Relaxed point defects in Mg2Ni3Pt (R-3m)

Each is one defect in a periodic cell, named by the atoms that it adds and removes. Nearby atoms may have rearranged, and its site needn't be the most stable one. Unless it was free, the lattice is the bulk crystal's, which may come from another functional.

One Mg vacancy (Mg15Ni24Pt8, net moment 12.2 μB), relaxed in r2SCAN:
47
Lattice="4.7771 8.2742 0 4.7771 -8.2742 0 0 5.5162 -8.3938" pbc="T T T"
Pt 4.777 -2.758 -8.377
Mg 4.777 0.029 -7.81
Mg 2.413 4.123 -7.81
Mg 7.141 4.123 -7.81
Mg 4.777 8.274 -7.836
Ni 2.396 0.002 -6.31
Ni 7.158 0.002 -6.31
Ni 1.2 2.074 -6.31
Ni 3.584 2.069 -6.283
Ni 5.97 2.069 -6.283
Ni 8.354 2.074 -6.31
Ni 4.777 4.136 -6.283
Ni 1.205 6.212 -6.311
Ni 3.581 6.198 -6.31
Ni 5.973 6.198 -6.31
Ni 8.349 6.212 -6.311
Ni 4.777 12.399 -6.311
Mg 4.777 8.274 -4.766
Mg 4.777 -0.182 -4.664
Mg 2.231 4.228 -4.664
Mg 7.324 4.228 -4.664
Pt 4.777 2.758 -4.206
Pt 2.444 6.927 -4.199
Pt 7.111 6.927 -4.199
Pt 4.777 10.969 -4.199
Mg 2.409 1.391 -3.658
Mg 7.146 1.391 -3.658
Mg 4.777 5.493 -3.658
Ni 4.777 -6.897 -2.076
Ni 1.192 -0.688 -2.076
Ni 3.563 -0.672 -2.114
Ni 5.991 -0.672 -2.114
Ni 8.362 -0.688 -2.076
Ni 4.777 1.377 -2.109
Ni 1.199 3.422 -2.114
Ni 3.581 3.448 -2.109
Ni 5.973 3.448 -2.109
Ni 8.355 3.422 -2.114
Ni 2.413 5.525 -2.114
Ni 7.141 5.525 -2.114
Mg 4.777 -2.758 -0.779
Mg 2.385 1.377 -0.567
Mg 7.169 1.377 -0.567
Mg 4.777 5.52 -0.567
Pt 2.405 -4.128 -0.015
Pt 7.149 -4.128 -0.015
Pt 4.777 -0.019 -0.015
